Relaxed structures from a DFT study of interstitial H near the interface of SiO2 on Si0.75Ge0.25(001) strained to Si

They can include metastable forms and reference structures, such as a clean host or a free molecule. Learned potentials proposed many of the starting structures, and made any amorphous part.

A periodic cell (Ge20H7O69Si113, charge +1), relaxed in r2SCAN:
209
Lattice="10.8886 0 0 0 10.8886 0 0.5327 0.1803 30.2467" pbc="T T T"
O 2.826 8.202 0.148
O 8.34 2.712 0.243
Si 4.417 4.124 0.64
Si 1.67 7.107 0.598
Si 3.946 9.324 0.632
Si 1.297 1.287 0.715
Si 7.263 1.57 0.763
Si 9.453 3.782 0.835
Si 7.464 7.38 0.76
Si 9.152 9.105 0.751
Si 2.826 5.421 1.847
Si 5.593 8.208 1.94
Si 2.839 0.044 1.973
Si 8.334 5.527 1.966
Si 0.108 8.207 1.967
Si 5.695 2.773 2.052
Si 8.302 10.853 2.095
Si 0.06 2.615 2.178
Si 4.229 1.407 3.325
Si 1.515 4.075 3.318
Si 4.217 6.78 3.259
Si 1.482 9.557 3.343
Si 7.013 4.153 3.396
Si 9.713 6.808 3.375
Si 6.864 9.554 3.407
Si 9.626 1.281 3.517
Si 2.889 2.763 4.709
Ge 5.546 5.449 4.741
Si 2.883 8.175 4.652
Si 8.309 8.189 4.708
Si 8.324 2.758 4.778
Ge 0.153 5.413 4.759
Ge 0.136 10.823 4.839
Ge 5.521 10.914 4.788
Ge 1.533 1.397 6.147
Ge 1.549 6.836 6.128
Ge 6.958 6.841 6.142
Si 4.167 9.502 6.138
Ge 6.943 1.411 6.174
Si 4.204 4.081 6.154
Si 9.675 4.06 6.177
Si 9.622 9.478 6.188
Si 5.56 2.758 7.547
Si 2.881 5.447 7.538
Si 8.315 5.43 7.518
Si 5.556 8.194 7.524
Si 11.016 8.154 7.528
Si 2.856 10.874 7.529
Si 8.305 10.886 7.543
Si 0.139 2.725 7.554
Si 4.197 1.381 8.869
Si 9.651 1.369 8.913
Si 1.526 4.069 8.89
Si 6.962 4.083 8.897
Si 4.217 6.831 8.906
Si 9.664 6.791 8.878
Si 1.489 9.514 8.885
Si 6.928 9.534 8.891
Si 8.306 8.162 10.216
Si 2.893 2.738 10.268
Si 8.312 2.745 10.289
Ge 5.584 5.437 10.287
Ge 11.014 5.4 10.267
Si 2.861 8.199 10.271
Ge 5.535 10.908 10.265
Ge 11.006 10.858 10.293
Si 9.607 9.471 11.643
Ge 1.543 1.37 11.678
Ge 6.904 1.411 11.698
Si 4.23 4.066 11.69
Si 9.669 4.06 11.702
Ge 1.524 6.788 11.668
Ge 6.989 6.828 11.692
Si 4.175 9.567 11.679
Si 10.946 8.098 13.002
Si 5.567 8.234 12.99
Si 8.238 10.823 12.986
Si 11.049 2.715 13.05
Si 2.92 5.427 13.065
Si 8.348 5.427 13.092
Si 2.867 10.902 13.132
Si 5.547 2.776 13.155
Si 9.618 1.286 14.258
Si 1.422 9.429 14.31
Si 1.566 4.053 14.411
Si 4.274 6.888 14.363
Si 6.89 9.523 14.422
Si 6.992 4.124 14.495
Si 9.661 6.792 14.496
Si 4.191 1.42 14.556
Si 10.906 10.745 15.591
Si 8.386 2.651 15.71
Si 2.804 8.152 15.695
Ge 11.103 5.406 15.821
Ge 5.77 5.722 15.822
Si 8.289 8.219 15.795
Si 3.033 2.967 15.948
Ge 5.596 10.922 15.895
O 1.093 0.865 16.316
Si 10.094 3.61 16.989
Si 4.215 4.598 17.079
Si 1.826 6.569 17.125
Si 3.961 9.618 17.071
Si 9.426 9.751 17.101
Si 7.312 1.157 17.152
Si 0.826 1.996 17.443
O 2.333 2.613 17.457
Ge 6.963 7.146 17.476
O 3.048 5.611 17.666
O 8.37 10.893 17.671
H 3.064 10.517 17.853
O 5.032 3.984 18.358
H 9.68 3.968 18.359
O 9.998 8.963 18.434
O 6.798 1.981 18.48
O 1.124 7.213 18.452
Si 5.354 8.53 18.536
O 0.331 1.202 18.773
Si 6.335 3.404 19.099
O 7.57 4.46 19.156
O 9.605 6.408 19.202
Si 10.644 7.667 19.169
Si 8.025 6.019 19.365
O 5.949 9.793 19.472
O 4.746 7.543 19.743
Si 10.93 1.216 20.35
O 5.86 3.125 20.613
O 9.337 1.141 20.72
O 11.048 8.122 20.674
O 0.664 2.58 20.924
Si 5.704 10.504 20.865
O 4.67 0.814 21.04
O 7.731 6.336 20.954
O 0.719 10.761 20.978
O 3.255 2.982 21.23
Si 4.516 7.548 21.31
Si 4.722 2.401 21.476
Si 10.96 9.421 21.626
O 7.063 10.829 21.604
O 1.564 4.943 21.678
O 3.009 7.245 21.731
O 4.801 9.246 21.741
Si 1.775 3.323 21.814
Si 8.633 0.241 21.873
O 9.388 9.703 21.929
O 5.55 6.756 22.212
Si 7.05 6.131 22.409
H 4.275 9.582 22.483
Si 2.3 6.044 22.597
O 6.968 4.579 22.865
O 5.209 2.551 23.009
O 0.858 9.147 23.006
O 8.727 0.993 23.281
O 1.572 2.77 23.313
O 3.497 5.266 23.35
O 7.73 6.991 23.592
O 1.336 6.687 23.702
Si 6.208 3.526 23.852
H 1.985 3.203 24.069
Si 0.678 8.077 24.21
O 10.022 7.798 24.483
Si 8.091 1.224 24.747
O 7.213 2.584 24.684
O 5.345 4.389 24.909
Si 3.919 5.135 24.906
Si 8.596 7.244 24.946
O 7.173 10.815 25.13
O 2.74 4.215 25.533
O 1.39 8.635 25.521
O 4.033 6.601 25.558
O 8.745 5.836 25.738
O 9.323 1.441 25.76
O 7.953 8.388 25.899
O 5.433 8.843 25.919
H 2.839 10.618 26.093
Si 6.877 9.576 26.153
O 0.76 2.7 26.384
Si 4.547 7.682 26.66
Si 2.154 9.464 26.688
Si 10.16 2.25 26.883
Si 2.033 3.58 26.852
O 9.358 3.627 27.201
Si 8.98 5.208 27.222
O 3.262 8.43 27.301
O 3.124 2.635 27.565
O 5.284 4.18 27.645
O 6.917 10.204 27.643
O 1.632 4.807 27.806
O 5.417 6.857 27.751
O 1.089 9.985 27.78
O 10.192 6.051 27.915
O 5.378 1.471 27.964
O 7.606 5.38 28.041
O 10.351 1.21 28.112
Si 4.573 2.843 28.253
Si 6.027 5.464 28.332
Si 6.154 0.258 28.726
Si 0.586 5.554 28.789
Si 11.021 10.788 28.815
O 9.916 9.762 29.414
O 1.39 6.756 29.504
O 5.103 10.216 29.532
H 7.717 7.331 29.569
O 7.232 0.954 29.695
O 4.425 3.139 29.836
O 10.917 4.471 29.838
O 5.773 5.383 29.933
H 2.352 2.41 29.97
O 0.968 0.356 30.111

A periodic cell (Ge20H7O69Si113, charge -1), relaxed in r2SCAN:
209
Lattice="10.8886 0 0 0 10.8886 0 0.5327 0.1803 30.2467" pbc="T T T"
O 8.335 2.705 0.239
O 2.824 8.191 0.151
Si 4.41 4.112 0.621
Si 1.666 7.094 0.584
Si 3.947 9.314 0.618
Si 1.29 1.27 0.701
Si 7.255 1.559 0.743
Si 7.462 7.374 0.748
Si 9.154 9.1 0.732
Si 9.454 3.773 0.822
Si 2.82 5.409 1.838
Si 5.589 8.197 1.934
Si 2.835 0.033 1.962
Si 5.689 2.764 2.038
Si 8.329 5.518 1.955
Si 0.103 8.196 1.956
Si 8.296 10.845 2.081
Si 0.053 2.6 2.168
Si 4.221 1.4 3.316
Si 1.506 4.066 3.31
Si 4.209 6.771 3.252
Si 1.476 9.548 3.334
Si 7.005 4.145 3.386
Si 9.705 6.801 3.367
Si 6.858 9.547 3.399
Si 9.615 1.272 3.509
Si 2.874 8.167 4.648
Si 2.88 2.755 4.703
Ge 5.538 5.441 4.736
Si 8.3 8.183 4.703
Si 8.314 2.751 4.773
Ge 0.143 5.405 4.754
Ge 0.127 10.815 4.832
Ge 5.512 10.906 4.782
Ge 1.52 1.391 6.144
Ge 1.537 6.83 6.126
Ge 6.945 6.836 6.14
Si 4.156 9.497 6.136
Ge 6.932 1.407 6.172
Si 4.192 4.075 6.151
Si 9.663 4.055 6.175
Si 9.612 9.473 6.186
Si 5.547 2.753 7.547
Si 2.869 5.442 7.538
Si 8.303 5.426 7.518
Si 11.004 8.149 7.529
Si 5.543 8.189 7.526
Si 2.842 10.869 7.528
Si 8.293 10.882 7.544
Si 11.015 2.72 7.555
Si 4.181 1.378 8.87
Si 9.637 1.366 8.918
Si 1.512 4.066 8.894
Si 6.946 4.082 8.9
Si 4.202 6.826 8.911
Si 9.649 6.788 8.881
Si 1.474 9.512 8.888
Si 6.915 9.532 8.894
Si 8.291 8.158 10.223
Si 2.879 2.735 10.274
Si 8.295 2.743 10.293
Ge 5.57 5.435 10.297
Ge 10.999 5.399 10.272
Si 2.844 8.196 10.278
Ge 5.519 10.907 10.27
Ge 10.99 10.855 10.301
Ge 1.529 1.368 11.685
Ge 6.883 1.416 11.705
Si 4.213 4.065 11.702
Si 9.647 4.064 11.709
Ge 1.503 6.79 11.679
Ge 6.971 6.831 11.706
Si 9.588 9.468 11.655
Si 4.162 9.562 11.686
Si 10.923 8.095 13.023
Si 5.549 8.234 13.01
Si 8.205 10.817 12.99
Si 11.029 2.716 13.05
Si 2.905 5.435 13.074
Si 8.328 5.431 13.11
Si 2.856 10.898 13.139
Si 5.534 2.781 13.174
Si 9.587 1.287 14.245
Si 1.422 9.417 14.32
Si 1.543 4.06 14.408
Si 4.263 6.883 14.387
Si 6.867 9.528 14.449
Si 6.966 4.144 14.524
Si 9.625 6.803 14.527
Si 4.187 1.406 14.569
Si 10.888 10.747 15.566
Si 8.363 2.647 15.709
Si 2.812 8.163 15.721
Ge 11.083 5.411 15.829
Si 8.234 8.215 15.843
Si 3.027 2.975 15.929
Ge 5.772 5.765 15.872
Ge 5.556 10.897 15.94
O 1.068 0.914 16.226
Si 10.075 3.608 16.986
Si 4.204 4.6 17.08
Si 1.814 6.576 17.133
Si 9.419 9.761 17.095
Si 7.287 1.157 17.166
Si 3.934 9.605 17.16
Si 0.814 1.996 17.409
O 2.321 2.613 17.422
O 3.017 5.592 17.646
Ge 6.855 7.246 17.567
O 8.384 10.92 17.645
H 2.955 10.574 17.729
O 5.009 3.944 18.328
H 9.664 3.958 18.355
O 1.102 7.229 18.436
O 10.011 8.984 18.408
O 6.815 2.021 18.461
O 11.212 1.156 18.699
Si 5.272 8.625 18.79
O 7.556 4.505 19.047
Si 6.336 3.435 19.092
O 9.577 6.418 19.095
Si 10.616 7.668 19.155
Si 8 6.049 19.365
O 5.96 10.009 19.387
O 4.77 7.724 20.001
Si 10.995 1.201 20.3
O 5.916 3.215 20.615
O 9.427 1.262 20.718
O 10.951 8.096 20.673
O 0.83 2.529 20.803
O 4.663 0.911 20.933
Si 5.698 10.547 20.909
O 0.716 10.707 20.888
O 7.82 6.286 20.963
O 3.337 3.126 21.221
Si 4.765 2.439 21.443
O 2.958 7.047 21.414
O 7.086 0.267 21.458
Si 10.89 9.428 21.586
O 1.446 4.882 21.744
Si 8.629 0.359 21.811
Si 1.832 3.308 21.789
Si 4.45 7.818 21.769
O 5.137 9.37 21.811
O 9.32 9.781 21.82
O 5.572 6.661 22.193
Si 7.045 6.132 22.395
Si 2.302 6.058 22.474
O 7.067 4.575 22.905
O 5.256 2.566 22.983
O 0.728 9.191 22.995
O 1.635 2.632 23.247
H 3.95 8.087 23.178
O 8.772 1.014 23.279
O 3.45 5.252 23.315
O 1.373 6.732 23.624
O 7.806 6.99 23.56
Si 6.237 3.539 23.832
H 2.007 3.086 24.01
Si 0.708 8.085 24.166
O 10.087 7.749 24.583
Si 8.093 1.224 24.72
O 7.208 2.578 24.707
Si 3.907 5.131 24.838
O 5.342 4.394 24.88
Si 8.621 7.229 24.925
O 7.198 10.806 25.123
O 2.755 4.186 25.515
O 1.435 8.684 25.466
O 4.008 6.548 25.597
O 8.72 5.818 25.749
O 9.313 1.432 25.77
O 7.965 8.369 25.891
O 5.444 8.823 25.934
Si 6.887 9.555 26.117
H 2.875 10.658 26.137
O 0.758 2.689 26.374
Si 4.54 7.663 26.632
Si 2.182 9.473 26.65
Si 2.036 3.575 26.814
Si 10.158 2.241 26.869
O 9.369 3.62 27.226
Si 8.967 5.197 27.217
O 3.268 8.428 27.293
O 3.106 2.632 27.578
O 5.289 4.16 27.65
O 6.923 10.192 27.624
O 1.62 4.795 27.787
O 5.409 6.85 27.757
O 1.1 9.965 27.764
O 10.172 6.042 27.936
O 5.363 1.454 27.966
O 10.365 1.206 28.113
O 7.604 5.359 28.067
Si 4.562 2.83 28.239
Si 6.018 5.459 28.316
Si 6.158 0.238 28.695
Si 0.582 5.538 28.768
Si 11.036 10.773 28.785
O 9.924 9.754 29.403
O 1.388 6.737 29.5
O 5.116 10.202 29.531
H 7.708 7.321 29.561
O 7.227 0.942 29.681
O 4.418 3.122 29.832
O 10.935 4.462 29.846
O 5.759 5.377 29.928
H 2.346 2.403 29.967
O 0.974 0.332 30.102

A periodic cell (Ge20H7O69Si113, charge -1), relaxed in r2SCAN:
209
Lattice="10.8886 0 0 0 10.8886 0 0.5327 0.1803 30.2467" pbc="T T T"
O 2.791 8.159 0.176
O 8.31 2.681 0.256
Si 4.414 4.048 0.591
Si 1.639 7.045 0.576
Si 1.245 1.262 0.694
Si 7.433 7.351 0.735
Si 9.131 9.078 0.715
Si 3.885 9.297 0.664
Si 7.234 1.534 0.761
Si 9.429 3.752 0.829
Si 2.819 5.366 1.812
Si 0.075 8.16 1.944
Si 5.566 8.178 1.932
Si 8.298 5.5 1.954
Si 2.767 10.899 1.987
Si 5.666 2.73 2.054
Si 8.286 10.816 2.083
Si 10.915 2.584 2.18
Si 4.19 6.741 3.24
Si 4.187 1.372 3.319
Si 1.497 4.045 3.302
Si 1.431 9.512 3.346
Si 6.98 4.125 3.388
Si 9.678 6.778 3.364
Si 6.842 9.524 3.397
Si 9.596 1.249 3.515
Si 2.857 8.141 4.64
Si 2.864 2.739 4.706
Ge 0.134 5.389 4.743
Ge 5.52 5.425 4.736
Si 8.285 8.165 4.705
Si 8.297 2.734 4.771
Ge 0.102 10.793 4.843
Ge 5.495 10.886 4.777
Ge 1.508 1.372 6.143
Ge 1.524 6.811 6.123
Ge 6.933 6.819 6.139
Si 4.143 9.475 6.128
Ge 6.916 1.389 6.168
Si 9.656 4.039 6.167
Si 4.18 4.059 6.153
Si 9.592 9.455 6.194
Si 5.542 2.742 7.546
Si 2.861 5.431 7.538
Si 8.3 5.414 7.512
Si 10.999 8.137 7.528
Si 5.536 8.178 7.522
Si 2.839 10.855 7.523
Si 8.28 10.872 7.545
Si 11.009 2.709 7.551
Si 4.179 1.365 8.866
Si 9.632 1.357 8.913
Si 1.508 4.054 8.891
Si 6.947 4.071 8.895
Si 4.199 6.817 8.908
Si 9.647 6.776 8.878
Si 1.473 9.501 8.884
Si 6.906 9.522 8.893
Si 8.293 8.153 10.215
Si 2.882 2.728 10.267
Si 8.301 2.741 10.291
Ge 5.575 5.431 10.289
Ge 11.003 5.394 10.272
Si 2.85 8.193 10.275
Ge 5.521 10.903 10.271
Ge 10.994 10.851 10.294
Si 9.591 9.466 11.643
Ge 1.534 1.364 11.679
Ge 6.891 1.415 11.701
Si 4.221 4.06 11.692
Si 9.657 4.059 11.71
Ge 1.513 6.788 11.674
Ge 6.978 6.827 11.7
Si 4.166 9.56 11.688
Si 10.934 8.101 13.009
Si 5.566 8.238 13.005
Si 8.223 10.823 12.984
Si 11.048 2.717 13.051
Si 2.92 5.432 13.065
Si 8.34 5.434 13.105
Si 2.864 10.903 13.138
Si 5.547 2.787 13.167
Si 9.608 1.289 14.244
Si 1.419 9.429 14.312
Si 1.568 4.06 14.409
Si 4.283 6.879 14.375
Si 6.887 9.536 14.441
Si 6.984 4.146 14.521
Si 9.65 6.804 14.513
Si 4.198 1.421 14.562
Si 10.909 10.768 15.583
Si 8.39 2.655 15.703
Si 2.811 8.153 15.684
Ge 11.1 5.408 15.822
Si 8.287 8.242 15.821
Si 3.06 2.992 15.939
Ge 5.796 5.771 15.871
Ge 5.585 10.924 15.924
O 1.093 0.932 16.244
Si 10.094 3.614 16.994
Si 4.241 4.615 17.105
Si 1.83 6.576 17.118
Si 3.938 9.612 17.085
Si 9.443 9.784 17.11
Si 7.312 1.183 17.17
Si 0.847 2.01 17.434
O 2.352 2.635 17.431
Ge 6.944 7.245 17.538
O 3.043 5.611 17.65
H 2.986 10.545 17.748
O 8.381 10.923 17.659
H 9.653 3.992 18.348
O 5.048 4.006 18.378
O 1.127 7.236 18.422
O 10.032 8.999 18.42
O 6.844 2.068 18.453
Si 5.311 8.628 18.649
O 0.394 1.178 18.737
Si 6.367 3.458 19.139
O 7.58 4.547 19.146
O 9.621 6.47 19.21
Si 10.677 7.714 19.187
Si 8.036 6.097 19.411
O 5.82 9.982 19.429
O 4.786 7.596 19.815
Si 11.015 1.284 20.336
O 5.94 3.171 20.645
O 9.431 1.257 20.671
O 11.141 8.193 20.654
O 0.79 2.68 20.779
O 7.759 6.428 20.981
Si 5.676 10.523 20.97
O 0.794 10.837 20.985
O 4.701 0.907 21.132
O 3.347 3.114 21.19
Si 4.606 7.768 21.432
O 7.149 10.963 21.385
Si 4.782 2.476 21.535
O 1.634 5.067 21.58
Si 10.985 9.503 21.607
Si 1.854 3.445 21.724
O 9.4 9.763 21.748
Si 8.673 0.333 21.799
O 3.079 7.374 21.784
O 4.997 9.299 21.8
O 5.569 6.788 22.265
Si 7.069 6.215 22.451
Si 2.333 6.157 22.557
O 7.042 4.665 22.878
O 0.773 9.225 23.034
O 5.194 2.766 23.061
O 8.858 0.995 23.23
O 1.568 2.886 23.206
O 3.448 5.315 23.368
O 1.286 6.747 23.628
O 7.802 7.053 23.628
H 6.59 0.854 23.8
Si 6.282 3.643 23.908
H 2.015 3.261 23.972
Si 0.676 8.127 24.212
Si 7.854 1.161 24.565
O 10.051 7.848 24.636
O 7.316 2.782 24.761
O 5.395 4.567 24.923
Si 3.907 5.168 24.903
Si 8.643 7.185 25.012
O 7.543 10.6 25.42
O 2.788 4.163 25.536
O 1.483 8.657 25.489
O 9.225 1.49 25.609
O 3.915 6.614 25.612
O 8.851 5.712 25.675
O 5.492 8.768 25.978
O 7.942 8.113 26.138
H 2.849 10.672 26.17
O 0.743 2.639 26.311
Si 6.974 9.419 26.291
Si 10.091 2.176 26.722
Si 4.536 7.662 26.68
Si 2.187 9.473 26.692
Si 2.007 3.506 26.798
Si 8.988 5.121 27.177
O 9.4 3.568 27.251
O 3.293 8.463 27.35
O 3.085 2.565 27.566
O 5.273 4.085 27.63
O 1.593 4.721 27.784
O 5.348 6.771 27.78
O 1.088 9.915 27.798
O 6.862 9.994 27.826
O 5.359 1.378 27.939
O 10.153 5.997 27.941
O 10.311 1.133 27.985
O 7.586 5.332 27.961
Si 4.551 2.752 28.214
Si 6.016 5.384 28.28
Si 6.113 0.183 28.748
Si 10.983 10.769 28.742
Si 0.565 5.485 28.759
O 9.893 9.742 29.397
O 1.386 6.687 29.482
H 7.682 7.272 29.552
O 5.004 10.259 29.611
O 7.175 0.923 29.72
O 4.427 3.046 29.815
O 10.928 4.438 29.873
O 5.801 5.282 29.902
H 2.354 2.412 30.009
O 0.897 0.386 30.061

A periodic cell (Ge20H7O69Si113, net moment 1 μB), relaxed in r2SCAN:
209
Lattice="10.8886 0 0 0 10.8886 0 0.5327 0.1803 30.2467" pbc="T T T"
O 2.795 8.215 0.142
O 8.311 2.729 0.247
Si 4.388 4.148 0.622
Si 1.629 7.124 0.564
Si 3.919 9.34 0.6
Si 1.263 1.304 0.682
Si 7.229 1.588 0.746
Si 7.442 7.4 0.738
Si 9.131 9.136 0.716
Si 9.426 3.804 0.816
Si 2.791 5.439 1.833
Si 5.567 8.223 1.922
Si 2.808 0.06 1.95
Si 5.668 2.798 2.045
Si 8.306 5.548 1.958
Si 0.079 8.23 1.951
Si 8.277 10.871 2.083
Si 10.923 2.63 2.161
Si 4.19 6.795 3.239
Si 4.203 1.421 3.304
Si 1.489 4.089 3.303
Si 1.461 9.572 3.325
Si 6.99 4.17 3.386
Si 9.691 6.827 3.36
Si 6.841 9.566 3.389
Si 9.602 1.299 3.5
Si 2.862 8.19 4.649
Si 2.865 2.775 4.702
Ge 5.522 5.468 4.735
Si 8.287 8.204 4.704
Ge 5.499 0.04 4.776
Si 8.302 2.774 4.778
Ge 0.131 5.429 4.751
Ge 0.114 10.838 4.83
Ge 1.513 1.407 6.138
Si 4.186 4.091 6.143
Ge 1.531 6.845 6.121
Ge 6.938 6.852 6.136
Si 4.153 9.516 6.13
Ge 6.924 1.419 6.166
Si 9.66 4.074 6.171
Si 9.606 9.491 6.18
Si 8.299 5.442 7.522
Si 2.866 5.456 7.542
Si 5.541 8.207 7.53
Si 11.001 8.165 7.534
Si 2.84 10.885 7.532
Si 8.289 10.897 7.548
Si 11.013 2.737 7.559
Si 5.543 2.769 7.55
Si 4.183 1.39 8.869
Si 9.639 1.378 8.914
Si 1.516 4.075 8.895
Si 6.949 4.092 8.897
Si 4.206 6.837 8.907
Si 9.65 6.799 8.881
Si 1.479 9.522 8.886
Si 6.919 9.541 8.896
Si 8.297 8.167 10.237
Si 2.886 2.746 10.288
Si 8.3 2.753 10.3
Ge 5.574 5.447 10.303
Ge 11.004 5.411 10.282
Si 2.851 8.204 10.285
Ge 5.522 10.913 10.278
Ge 10.999 10.868 10.307
Ge 1.542 1.37 11.691
Ge 6.889 1.421 11.7
Si 4.224 4.075 11.709
Si 9.66 4.066 11.712
Ge 1.52 6.793 11.68
Ge 6.977 6.834 11.712
Si 9.609 9.474 11.657
Si 4.171 9.564 11.693
Si 10.955 8.104 13.034
Si 5.554 8.23 13.033
Si 8.217 10.822 12.987
Si 11.048 2.72 13.069
Si 2.916 5.441 13.095
Si 8.338 5.431 13.12
Si 5.547 2.783 13.18
Si 2.868 10.9 13.159
Si 9.604 1.281 14.24
Si 1.568 4.058 14.428
Si 4.268 6.882 14.42
Si 1.453 9.413 14.35
Si 6.89 9.528 14.443
Si 6.983 4.132 14.527
Si 9.659 6.799 14.514
Si 4.203 1.412 14.574
Si 10.906 10.75 15.581
Si 8.399 2.646 15.711
Ge 11.101 5.413 15.848
Si 2.844 8.178 15.787
Si 8.287 8.225 15.82
Ge 5.779 5.734 15.887
Ge 5.597 10.911 15.934
Si 3.058 2.976 15.965
O 1.077 0.956 16.189
Si 10.089 3.613 17.01
Si 4.222 4.593 17.148
Si 9.443 9.762 17.119
Si 7.32 1.165 17.165
Si 1.816 6.578 17.177
Si 4.016 9.632 17.195
Si 0.831 1.987 17.423
O 2.339 2.602 17.442
Ge 6.939 7.197 17.498
O 3.01 5.576 17.666
O 8.393 10.912 17.651
H 3.049 10.585 17.806
O 6.805 2.046 18.413
O 5.004 3.968 18.419
H 9.63 3.972 18.362
O 10.012 8.946 18.412
O 1.087 7.185 18.491
O 0.348 1.091 18.669
Si 5.373 8.532 18.736
Si 6.322 3.393 19.168
O 7.529 4.489 19.164
O 9.556 6.396 19.175
Si 10.599 7.647 19.204
Si 7.97 6.042 19.393
O 4.724 7.324 19.639
O 6.07 9.638 19.678
Si 11.046 1.176 20.283
O 9.504 1.338 20.708
O 0.957 2.487 20.715
O 5.912 3.058 20.661
O 10.922 8.092 20.713
O 0.736 10.679 20.887
O 7.671 6.41 20.95
O 7.105 0.424 21.106
Si 4.349 7.622 21.219
Si 5.708 10.274 21.24
O 4.682 0.71 21.261
O 3.415 3.021 21.335
O 4.333 9.191 21.418
O 2.885 6.992 21.494
Si 4.825 2.268 21.57
Si 10.847 9.449 21.602
Si 8.562 0.426 21.686
Si 1.889 3.189 21.813
O 1.479 4.768 21.819
O 9.289 9.846 21.774
O 5.426 6.833 22.163
Si 6.905 6.246 22.384
H 6.298 9.663 22.471
Si 2.272 5.962 22.553
O 6.917 4.688 22.862
O 0.668 9.175 23.021
O 5.306 2.548 23.098
O 8.642 1.04 23.194
O 1.579 2.48 23.237
O 3.492 5.261 23.358
O 7.626 7.074 23.585
O 1.356 6.706 23.653
Si 6.247 3.602 23.868
H 1.936 2.883 24.032
Si 0.629 8.048 24.166
O 10.003 7.664 24.496
Si 8.087 1.294 24.667
O 7.311 2.72 24.716
Si 3.929 5.157 24.891
Si 8.519 7.271 24.911
O 5.366 4.437 24.951
O 7.151 10.926 25.154
O 1.316 8.609 25.508
O 2.767 4.232 25.559
O 4.019 6.619 25.569
O 9.356 1.449 25.678
O 8.585 5.868 25.753
O 7.962 8.47 25.865
O 5.432 8.887 25.933
H 2.765 10.63 26.017
Si 6.869 9.642 26.105
O 0.748 2.735 26.362
Si 4.534 7.722 26.63
Si 2.111 9.464 26.618
Si 10.139 2.268 26.813
Si 2.019 3.61 26.834
O 9.329 3.639 27.167
Si 8.909 5.212 27.191
O 3.241 8.47 27.271
O 3.07 2.653 27.609
O 6.908 10.232 27.633
O 5.229 4.209 27.668
O 1.599 4.827 27.806
O 5.396 6.896 27.754
O 1.074 9.994 27.757
O 10.132 6.055 27.893
O 5.346 1.497 27.971
O 10.326 1.236 28.069
O 7.572 5.355 28.093
Si 4.532 2.863 28.251
Si 5.987 5.497 28.321
Si 6.133 0.274 28.692
Si 0.534 5.575 28.75
Si 11.001 10.815 28.756
O 9.896 9.796 29.394
O 1.329 6.781 29.492
O 5.084 10.234 29.521
H 7.695 7.336 29.552
O 7.193 0.965 29.699
O 10.886 4.506 29.837
O 4.407 3.143 29.851
O 5.721 5.425 29.936
H 2.332 2.451 29.971
O 0.935 0.387 30.076
